Relaxed structures: Pm-3m SrTiO3(100) on Pca21 PtGeSe(010)

5 cells of SrTiO3(100) on 2 of PtGeSe(010), with [02-1] along [101]; the film is strained by −2.1% and −2.6% in the plane and +1.7% along its normal. The learned potential PET-MAD placed the film on the substrate, for up to three pairs of terminations. DFT then relaxed up to 6 Å on each side of the interface, with the rest of the substrate held and the rest of the film rigid, and the same atoms of each slab alone.

The interface (32 Ge, 75 O, 32 Pt, 32 Se, 25 Sr and 25 Ti atoms), relaxed in r2SCAN+rVV10:
221
Lattice="6.0099 6.0374 0 -6.0099 6.0374 0 0 0 57.6" pbc="T T F"
Se 0.707 3.715 7.115
Se -2.299 5.343 7.117
Se 3.711 5.343 7.117
Se 0.707 9.752 7.115
Pt 2.983 3.028 7.994
Pt -0.019 6.031 7.992
Pt 5.991 6.031 7.992
Pt 2.983 9.065 7.994
Ge -0.721 2.317 8.528
Ge -3.727 6.742 8.529
Ge 2.283 6.742 8.529
Ge -0.721 8.354 8.528
Ge 2.249 3.743 10.173
Ge -0.757 5.313 10.17
Ge 5.253 5.313 10.17
Ge 2.249 9.781 10.173
Pt -0.008 3.059 10.826
Pt -3.014 5.999 10.827
Pt 2.996 5.999 10.827
Pt -0.008 9.096 10.826
Se 0.676 0.713 11.571
Se 0.676 6.75 11.571
Se -2.325 8.344 11.573
Se 3.685 8.344 11.573
Se 0.693 3.721 13.249
Se -2.312 5.335 13.249
Se 3.698 5.335 13.249
Se 0.693 9.759 13.249
Pt 0.022 0.053 14
Pt 0.022 6.091 14
Pt -2.983 9.003 14
Pt 3.027 9.003 14
Ge -0.708 2.304 14.701
Ge -3.713 6.752 14.701
Ge 2.297 6.752 14.701
Ge -0.708 8.341 14.701
Ge -3.713 3.734 16.226
Ge 2.297 3.734 16.226
Ge -0.708 5.322 16.226
Ge -0.708 11.36 16.226
Pt 0.022 3.072 16.927
Pt -2.983 5.984 16.927
Pt 3.027 5.984 16.927
Pt 0.022 9.11 16.927
Se 0.693 0.703 17.678
Se 0.693 6.74 17.678
Se -2.312 8.354 17.678
Se 3.698 8.354 17.678
Se 0.693 3.721 19.341
Se -2.312 5.335 19.341
Se 3.698 5.335 19.341
Se 0.693 9.759 19.341
Pt 0.022 0.053 20.093
Pt 0.022 6.091 20.093
Pt -2.983 9.003 20.093
Pt 3.027 9.003 20.093
Ge -0.708 2.304 20.794
Ge -3.713 6.752 20.794
Ge 2.297 6.752 20.794
Ge -0.708 8.341 20.794
Ge -3.713 3.734 22.318
Ge 2.297 3.734 22.318
Ge -0.708 5.322 22.318
Ge -0.708 11.36 22.318
Pt 0.022 3.072 23.019
Pt -2.983 5.984 23.019
Pt 3.027 5.984 23.019
Pt 0.022 9.11 23.019
Se 0.693 0.703 23.771
Se 0.693 6.74 23.771
Se -2.312 8.354 23.771
Se 3.698 8.354 23.771
Se 0.678 3.728 25.454
Se -2.327 5.336 25.454
Se 3.683 5.336 25.454
Se 0.677 9.764 25.452
Pt 0.001 0.04 26.206
Pt -0.001 6.075 26.21
Pt -3.005 9.026 26.208
Pt 3.004 9.025 26.204
Ge -0.758 2.288 26.857
Ge -3.758 6.774 26.861
Ge 2.244 6.782 26.854
Ge -0.756 8.324 26.858
Ge -3.686 3.727 28.484
Ge 2.319 3.74 28.481
Ge -0.683 5.341 28.494
Ge -0.683 11.369 28.479
Pt 0.027 3.035 29.04
Pt -2.983 6.041 29.041
Pt 3.044 6.039 29.034
Pt 0.034 9.061 29.034
Se -2.229 2.335 29.898
Se -5.236 6.746 29.889
Se 0.78 6.761 29.892
Se -2.242 8.341 29.882
O -0.824 1.523 32.712
O 3.995 4.018 32.683
O 0.363 5.064 32.682
O -3.201 6.308 32.669
O 1.554 8.811 32.673
Sr 1.587 2.721 32.809
Sr -2.03 3.928 32.822
Sr 2.778 6.37 32.815
Sr -0.822 7.56 32.816
Sr 0.381 11.195 32.819
Ti -0.823 1.524 34.614
Ti 0.377 5.134 34.601
Ti -3.221 6.349 34.603
O 0.981 6.952 34.615
O -2.63 8.169 34.613
Ti 1.573 8.774 34.604
Ti -2.027 9.988 34.599
O -0.227 3.331 34.695
O -3.83 4.543 34.676
O 2.18 4.542 34.667
O -1.418 5.756 34.669
O 4.589 5.754 34.696
O -5.022 6.959 34.65
O 3.374 8.164 34.652
O -0.231 9.367 34.668
O -3.224 6.365 36.645
O 1.573 8.758 36.646
O -0.824 1.524 36.66
Sr 1.581 2.734 36.654
Sr -2.025 3.938 36.655
O 0.382 5.157 36.652
Sr 2.779 6.352 36.654
Sr -0.825 7.562 36.652
O -2.032 9.965 36.653
Sr 0.374 11.184 36.655
Ti -0.825 1.524 38.608
O -0.224 3.335 38.608
O -3.83 4.543 38.608
O 2.18 4.543 38.608
Ti 0.377 5.146 38.608
O -1.426 5.75 38.608
O 4.584 5.75 38.608
Ti -3.229 6.354 38.608
O -5.032 6.958 38.608
O 0.978 6.958 38.608
O -2.628 8.165 38.608
O 3.382 8.165 38.608
Ti 1.579 8.769 38.608
O -0.224 9.373 38.608
Ti -2.027 9.976 38.608
O -0.825 1.524 40.593
Sr 1.579 2.731 40.593
Sr -2.027 3.939 40.593
O 0.377 5.146 40.593
O -3.229 6.354 40.593
Sr 2.781 6.354 40.593
Sr -0.825 7.561 40.593
O 1.579 8.769 40.593
O -2.027 9.976 40.593
Sr 0.377 11.184 40.593
Ti -0.825 1.524 42.577
O -0.224 3.335 42.577
O -3.83 4.543 42.577
O 2.18 4.543 42.577
Ti 0.377 5.146 42.577
O -1.426 5.75 42.577
O 4.584 5.75 42.577
Ti -3.229 6.354 42.577
O -5.032 6.958 42.577
O 0.978 6.958 42.577
O -2.628 8.165 42.577
O 3.382 8.165 42.577
Ti 1.579 8.769 42.577
O -0.224 9.373 42.577
Ti -2.027 9.976 42.577
O -0.825 1.524 44.562
Sr 1.579 2.731 44.562
Sr -2.027 3.939 44.562
O 0.377 5.146 44.562
O -3.229 6.354 44.562
Sr 2.781 6.354 44.562
Sr -0.825 7.561 44.562
O 1.579 8.769 44.562
O -2.027 9.976 44.562
Sr 0.377 11.184 44.562
Ti -0.834 1.522 46.513
O -0.214 3.335 46.532
O -3.82 4.542 46.532
O 2.186 4.546 46.536
Ti 0.368 5.144 46.513
O 4.594 5.75 46.532
O -1.42 5.753 46.536
Ti -3.238 6.352 46.513
O -5.026 6.961 46.536
O 0.988 6.957 46.532
O -2.618 8.165 46.532
O 3.388 8.168 46.536
Ti 1.57 8.767 46.513
O -0.218 9.376 46.536
Ti -2.036 9.974 46.513
O -0.822 1.524 48.508
O 0.38 5.147 48.508
O -3.226 6.354 48.508
O 1.582 8.769 48.508
O -2.024 9.976 48.508
Sr 1.576 2.732 48.597
Sr -2.03 3.94 48.597
Sr 2.777 6.355 48.597
Sr -0.828 7.562 48.597
Sr 0.374 11.185 48.597
Ti -0.83 1.526 50.372
Ti 0.372 5.149 50.372
Ti -3.234 6.356 50.372
Ti 1.574 8.771 50.372
Ti -2.032 9.979 50.372
O -0.215 3.333 50.47
O -3.821 4.541 50.47
O 2.186 4.541 50.495
O -1.42 5.748 50.495
O 4.593 5.748 50.47
O -5.025 6.955 50.495
O 0.987 6.956 50.47
O -2.619 8.163 50.47
O 3.388 8.163 50.495
O -0.218 9.37 50.495

The strained slab of Pm-3m SrTiO3(100) alone (75 O, 25 Sr and 25 Ti atoms), relaxed in r2SCAN+rVV10:
125
Lattice="6.0099 6.0374 0 -6.0099 6.0374 0 0 0 32" pbc="T T F"
O -0.83 1.531 7.083
O 0.372 5.154 7.083
O -3.234 6.361 7.083
O 1.574 8.776 7.083
O -2.032 9.984 7.083
Sr 1.572 2.74 7.261
Sr -2.034 3.948 7.261
Sr 2.774 6.363 7.261
Sr -0.832 7.57 7.261
Sr 0.37 11.193 7.261
Ti -0.832 1.532 9.024
Ti 0.37 5.155 9.024
Ti -3.236 6.362 9.024
Ti 1.572 8.777 9.024
Ti -2.034 9.985 9.024
O -0.229 3.343 9.064
O -3.835 4.55 9.064
O 2.174 4.55 9.066
O -1.431 5.758 9.066
O 4.579 5.758 9.064
O -5.037 6.965 9.066
O 0.973 6.965 9.064
O -2.633 8.172 9.064
O 3.376 8.173 9.066
O -0.229 9.38 9.066
O -0.831 1.532 11.051
Sr 1.573 2.74 11.085
Sr -2.033 3.947 11.085
O 0.371 5.154 11.051
O -3.235 6.362 11.051
Sr 2.775 6.362 11.085
Sr -0.831 7.57 11.085
O 1.573 8.777 11.051
O -2.033 9.984 11.051
Sr 0.371 11.192 11.085
Ti -0.831 1.532 13.023
O -0.23 3.343 13.023
O -3.836 4.551 13.023
O 2.174 4.551 13.023
Ti 0.371 5.154 13.023
O -1.432 5.758 13.023
O 4.578 5.758 13.023
Ti -3.235 6.362 13.023
O -5.038 6.966 13.023
O 0.972 6.966 13.023
O -2.634 8.173 13.023
O 3.376 8.173 13.023
Ti 1.573 8.777 13.023
O -0.23 9.38 13.023
Ti -2.033 9.984 13.023
O -0.831 1.532 15.008
Sr 1.573 2.739 15.008
Sr -2.033 3.947 15.008
O 0.371 5.154 15.008
O -3.235 6.362 15.008
Sr 2.775 6.362 15.008
Sr -0.831 7.569 15.008
O 1.573 8.777 15.008
O -2.033 9.984 15.008
Sr 0.371 11.192 15.008
Ti -0.831 1.532 16.992
O -0.23 3.343 16.992
O -3.836 4.551 16.992
O 2.174 4.551 16.992
Ti 0.371 5.154 16.992
O -1.432 5.758 16.992
O 4.578 5.758 16.992
Ti -3.235 6.362 16.992
O -5.038 6.966 16.992
O 0.972 6.966 16.992
O -2.634 8.173 16.992
O 3.376 8.173 16.992
Ti 1.573 8.777 16.992
O -0.23 9.38 16.992
Ti -2.033 9.984 16.992
O -0.831 1.532 18.977
Sr 1.573 2.739 18.977
Sr -2.033 3.947 18.977
O 0.371 5.154 18.977
O -3.235 6.362 18.977
Sr 2.775 6.362 18.977
Sr -0.831 7.569 18.977
O 1.573 8.777 18.977
O -2.033 9.984 18.977
Sr 0.371 11.192 18.977
Ti -0.84 1.53 20.928
O -0.219 3.343 20.947
O -3.825 4.55 20.947
Ti 0.362 5.152 20.928
O 4.588 5.758 20.947
Ti -3.244 6.36 20.928
O 0.983 6.965 20.947
O -2.623 8.173 20.947
Ti 1.564 8.775 20.928
Ti -2.042 9.982 20.928
O 2.18 4.554 20.951
O -1.426 5.761 20.951
O -5.032 6.969 20.951
O 3.382 8.176 20.951
O -0.224 9.384 20.951
O -0.828 1.532 22.923
O 0.374 5.155 22.923
O -3.232 6.362 22.923
O 1.576 8.777 22.923
O -2.03 9.985 22.923
Sr 1.57 2.74 23.012
Sr -2.036 3.948 23.012
Sr 2.772 6.363 23.012
Sr -0.834 7.57 23.012
Sr 0.368 11.193 23.012
Ti -0.836 1.534 24.788
Ti 0.366 5.157 24.788
Ti -3.24 6.364 24.788
Ti 1.568 8.779 24.788
Ti -2.038 9.987 24.788
O -0.221 3.341 24.885
O -3.826 4.549 24.885
O 2.181 4.549 24.91
O -1.425 5.756 24.91
O 4.587 5.756 24.885
O -5.031 6.964 24.91
O 0.981 6.964 24.885
O -2.624 8.171 24.885
O 3.383 8.171 24.91
O -0.223 9.379 24.91

The interface (32 Ge, 75 O, 32 Pt, 32 Se, 25 Sr and 25 Ti atoms), relaxed in r2SCAN+rVV10:
221
Lattice="6.0099 6.0374 0 -6.0099 6.0374 0 0 0 57.6" pbc="T T F"
Se 0.707 3.715 7.168
Se -2.299 5.343 7.17
Se 3.711 5.343 7.17
Se 0.707 9.752 7.168
Pt 2.983 3.028 8.047
Pt -0.019 6.031 8.045
Pt 5.991 6.031 8.045
Pt 2.983 9.065 8.047
Ge -0.721 2.317 8.581
Ge -3.727 6.742 8.582
Ge 2.283 6.742 8.582
Ge -0.721 8.354 8.581
Ge 2.249 3.743 10.226
Ge -0.757 5.313 10.223
Ge 5.253 5.313 10.223
Ge 2.249 9.781 10.226
Pt -0.008 3.059 10.88
Pt -3.014 5.999 10.88
Pt 2.996 5.999 10.88
Pt -0.008 9.096 10.88
Se 0.676 0.713 11.624
Se 0.676 6.75 11.624
Se -2.325 8.344 11.626
Se 3.685 8.344 11.626
Se 0.693 3.721 13.302
Se -2.312 5.335 13.302
Se 3.698 5.335 13.302
Se 0.693 9.759 13.302
Pt 0.022 0.053 14.053
Pt 0.022 6.091 14.053
Pt -2.983 9.003 14.053
Pt 3.027 9.003 14.053
Ge -0.708 2.304 14.754
Ge -3.713 6.752 14.754
Ge 2.297 6.752 14.754
Ge -0.708 8.341 14.754
Ge -3.713 3.734 16.279
Ge 2.297 3.734 16.279
Ge -0.708 5.322 16.279
Ge -0.708 11.36 16.279
Pt 0.022 3.072 16.98
Pt -2.983 5.984 16.98
Pt 3.027 5.984 16.98
Pt 0.022 9.11 16.98
Se 0.693 0.703 17.731
Se 0.693 6.74 17.731
Se -2.312 8.354 17.731
Se 3.698 8.354 17.731
Se 0.693 3.721 19.394
Se -2.312 5.335 19.394
Se 3.698 5.335 19.394
Se 0.693 9.759 19.394
Pt 0.022 0.053 20.146
Pt 0.022 6.091 20.146
Pt -2.983 9.003 20.146
Pt 3.027 9.003 20.146
Ge -0.708 2.304 20.847
Ge -3.713 6.752 20.847
Ge 2.297 6.752 20.847
Ge -0.708 8.341 20.847
Ge -3.713 3.734 22.371
Ge 2.297 3.734 22.371
Ge -0.708 5.322 22.371
Ge -0.708 11.36 22.371
Pt 0.022 3.072 23.072
Pt -2.983 5.984 23.072
Pt 3.027 5.984 23.072
Pt 0.022 9.11 23.072
Se 0.693 0.703 23.824
Se 0.693 6.74 23.824
Se -2.312 8.354 23.824
Se 3.698 8.354 23.824
Se 0.677 3.727 25.517
Se -2.33 5.332 25.513
Se 3.68 5.322 25.505
Se 0.677 9.766 25.505
Pt -0.009 0.036 26.254
Pt -0.005 6.078 26.274
Pt -3.007 9.019 26.276
Pt 3 9.021 26.255
Ge -0.77 2.278 26.905
Ge -3.775 6.772 26.918
Ge 2.252 6.769 26.905
Ge -0.752 8.33 26.917
Ge -3.679 3.728 28.536
Ge -0.665 11.381 28.544
Ge 2.311 3.747 28.553
Ge -0.693 5.314 28.555
Pt 0.031 3.008 29.073
Pt -2.982 6.039 29.085
Pt 3.048 6.054 29.081
Pt 0.037 9.068 29.091
Se -2.221 2.314 29.93
Se -5.232 6.757 29.933
Se 0.791 6.777 29.899
Se -2.237 8.339 29.912
O 2.8 6.253 32.55
O 1.572 2.649 32.576
O -3.225 6.258 32.574
O 1.59 8.683 32.605
O 0.369 11.081 32.612
O -0.824 1.437 32.72
O -2.019 3.868 32.687
Ti -3.829 4.44 32.748
O 0.378 5.052 32.668
Ti 0.985 6.845 32.672
O -0.819 7.474 32.726
Ti -2.629 8.07 32.676
O -2.026 9.891 32.721
Ti -0.223 3.233 32.764
Ti 4.591 5.648 32.764
Sr 2.184 4.444 34.517
Sr -1.417 5.674 34.514
Sr -5.024 6.865 34.526
Sr 3.377 8.07 34.53
Sr -0.229 9.253 34.516
O -0.184 3.244 34.619
O -3.849 4.468 34.599
O 4.572 5.669 34.617
O 1.04 6.859 34.599
O -2.686 8.051 34.602
O -0.822 1.433 36.589
O 1.579 2.641 36.611
Ti -0.221 3.244 36.612
O -2.028 3.843 36.569
Ti -3.832 4.452 36.615
O 0.375 5.057 36.593
Ti 4.582 5.657 36.614
O -3.225 6.256 36.602
O 2.787 6.26 36.609
Ti 0.982 6.864 36.581
O -0.821 7.471 36.557
Ti -2.632 8.072 36.58
O 1.582 8.68 36.59
O -2.022 9.881 36.578
O 0.379 11.095 36.591
O -0.224 3.244 38.559
O -3.83 4.451 38.559
Sr 2.18 4.451 38.559
Sr -1.426 5.659 38.559
O 4.584 5.659 38.559
Sr -5.032 6.866 38.559
O 0.978 6.866 38.559
O -2.628 8.073 38.559
Sr 3.382 8.073 38.559
Sr -0.224 9.281 38.559
O -0.825 1.432 40.544
O 1.579 2.64 40.544
Ti -0.224 3.244 40.544
O -2.027 3.847 40.544
Ti -3.83 4.451 40.544
O 0.377 5.055 40.544
Ti 4.584 5.659 40.544
O -3.229 6.262 40.544
O 2.781 6.262 40.544
Ti 0.978 6.866 40.544
O -0.825 7.47 40.544
Ti -2.628 8.073 40.544
O 1.579 8.677 40.544
O -2.027 9.885 40.544
O 0.377 11.092 40.544
O -0.224 3.244 42.528
O -3.83 4.451 42.528
Sr 2.18 4.451 42.528
Sr -1.426 5.659 42.528
O 4.584 5.659 42.528
Sr -5.032 6.866 42.528
O 0.978 6.866 42.528
O -2.628 8.073 42.528
Sr 3.382 8.073 42.528
Sr -0.224 9.281 42.528
O -0.825 1.432 44.513
O 1.579 2.64 44.513
Ti -0.224 3.244 44.513
O -2.027 3.847 44.513
Ti -3.83 4.451 44.513
O 0.377 5.055 44.513
Ti 4.584 5.659 44.513
O -3.229 6.262 44.513
O 2.781 6.262 44.513
Ti 0.978 6.866 44.513
O -0.825 7.47 44.513
Ti -2.628 8.073 44.513
O 1.579 8.677 44.513
O -2.027 9.885 44.513
O 0.377 11.092 44.513
Sr 2.181 4.453 46.446
Sr -1.425 5.66 46.446
Sr -5.031 6.868 46.446
Sr 3.382 8.075 46.446
Sr -0.223 9.283 46.446
O -0.224 3.243 46.478
O -3.83 4.45 46.478
O 4.584 5.658 46.478
O 0.978 6.865 46.478
O -2.628 8.073 46.478
O -0.825 1.431 48.471
O 1.579 2.637 48.47
Ti -0.224 3.246 48.511
O -2.027 3.844 48.47
Ti -3.83 4.453 48.511
O 0.377 5.053 48.471
Ti 4.583 5.661 48.511
O -3.229 6.261 48.471
O 2.781 6.259 48.47
Ti 0.978 6.868 48.511
O -0.825 7.467 48.47
Ti -2.628 8.075 48.511
O 1.579 8.676 48.471
O -2.027 9.883 48.471
O 0.377 11.089 48.47
Sr 2.179 4.455 50.273
Sr -1.427 5.663 50.273
Sr -5.032 6.87 50.273
Sr 3.381 8.078 50.273
Sr -0.225 9.285 50.273
O -0.224 3.241 50.447
O -3.83 4.449 50.447
O 4.584 5.656 50.447
O 0.978 6.864 50.447
O -2.628 8.071 50.447

The strained slab of Pm-3m SrTiO3(100) alone (75 O, 25 Sr and 25 Ti atoms), relaxed in r2SCAN+rVV10:
125
Lattice="6.0099 6.0374 0 -6.0099 6.0374 0 0 0 32" pbc="T T F"
O -0.831 1.448 7.119
O 1.572 2.657 7.092
O -2.034 3.865 7.092
O 0.371 5.07 7.119
O -3.235 6.277 7.119
O 2.774 6.28 7.091
O -0.832 7.487 7.092
O 1.573 8.692 7.119
O -2.033 9.9 7.119
O 0.37 11.11 7.091
Ti -0.238 3.252 7.203
Ti -3.844 4.459 7.203
Ti 4.569 5.667 7.203
Ti 0.964 6.874 7.202
Ti -2.642 8.082 7.203
Sr 2.169 4.462 8.967
Sr -1.437 5.669 8.967
Sr -5.043 6.877 8.967
Sr 3.371 8.084 8.967
Sr -0.235 9.291 8.966
O -0.235 3.257 9.068
O -3.841 4.464 9.068
O 4.573 5.671 9.068
O 0.967 6.879 9.068
O -2.639 8.086 9.069
O -0.839 1.445 11.055
O 1.566 2.653 11.051
Ti -0.233 3.253 11.066
O -2.04 3.86 11.051
Ti -3.839 4.461 11.066
O 0.363 5.067 11.055
Ti 4.575 5.668 11.066
O -3.243 6.275 11.055
O 2.768 6.275 11.051
Ti 0.969 6.876 11.066
O -0.839 7.482 11.051
Ti -2.637 8.083 11.066
O 1.564 8.69 11.055
O -2.041 9.897 11.055
O 0.364 11.105 11.051
O -0.236 3.255 13.022
O -3.842 4.463 13.022
Sr 2.168 4.463 13.022
Sr -1.438 5.67 13.022
O 4.571 5.67 13.022
Sr -5.044 6.878 13.022
O 0.966 6.878 13.022
O -2.64 8.085 13.022
Sr 3.37 8.085 13.022
Sr -0.236 9.293 13.022
O -0.837 1.444 15.006
O 1.567 2.651 15.006
Ti -0.236 3.255 15.006
O -2.039 3.859 15.006
Ti -3.842 4.463 15.006
O 0.365 5.066 15.006
Ti 4.571 5.67 15.006
O -3.241 6.274 15.006
O 2.769 6.274 15.006
Ti 0.966 6.878 15.006
O -0.837 7.481 15.006
Ti -2.64 8.085 15.006
O 1.567 8.689 15.006
O -2.039 9.896 15.006
O 0.365 11.104 15.006
O -0.236 3.255 16.991
O -3.842 4.463 16.991
Sr 2.168 4.463 16.991
Sr -1.438 5.67 16.991
O 4.571 5.67 16.991
Sr -5.044 6.878 16.991
O 0.966 6.878 16.991
O -2.64 8.085 16.991
Sr 3.37 8.085 16.991
Sr -0.236 9.293 16.991
O -0.837 1.444 18.975
O 1.567 2.651 18.975
Ti -0.236 3.255 18.975
O -2.039 3.859 18.975
Ti -3.842 4.463 18.975
O 0.365 5.066 18.975
Ti 4.571 5.67 18.975
O -3.241 6.274 18.975
O 2.769 6.274 18.975
Ti 0.966 6.878 18.975
O -0.837 7.481 18.975
Ti -2.64 8.085 18.975
O 1.567 8.689 18.975
O -2.039 9.896 18.975
O 0.365 11.104 18.975
O -0.236 3.254 20.94
O -3.842 4.462 20.94
Sr 2.168 4.465 20.908
Sr -1.438 5.672 20.908
O 4.572 5.669 20.94
Sr -5.044 6.88 20.908
O 0.965 6.877 20.94
O -2.64 8.084 20.94
Sr 3.37 8.087 20.908
Sr -0.236 9.294 20.908
O -0.837 1.443 22.933
O 1.566 2.648 22.932
O -2.04 3.856 22.932
O 0.365 5.065 22.933
O -3.241 6.273 22.933
O 2.768 6.271 22.932
O -0.838 7.478 22.932
O 1.567 8.688 22.933
O -2.039 9.895 22.933
O 0.364 11.101 22.932
Ti -0.237 3.257 22.973
Ti -3.843 4.465 22.973
Ti 4.571 5.672 22.973
Ti 0.965 6.88 22.973
Ti -2.641 8.087 22.973
Sr 2.167 4.467 24.735
Sr -1.439 5.674 24.735
Sr -5.045 6.882 24.735
Sr 3.369 8.089 24.735
Sr -0.237 9.297 24.735
O -0.237 3.253 24.91
O -3.843 4.46 24.91
O 4.571 5.668 24.91
O 0.965 6.875 24.91
O -2.641 8.083 24.91
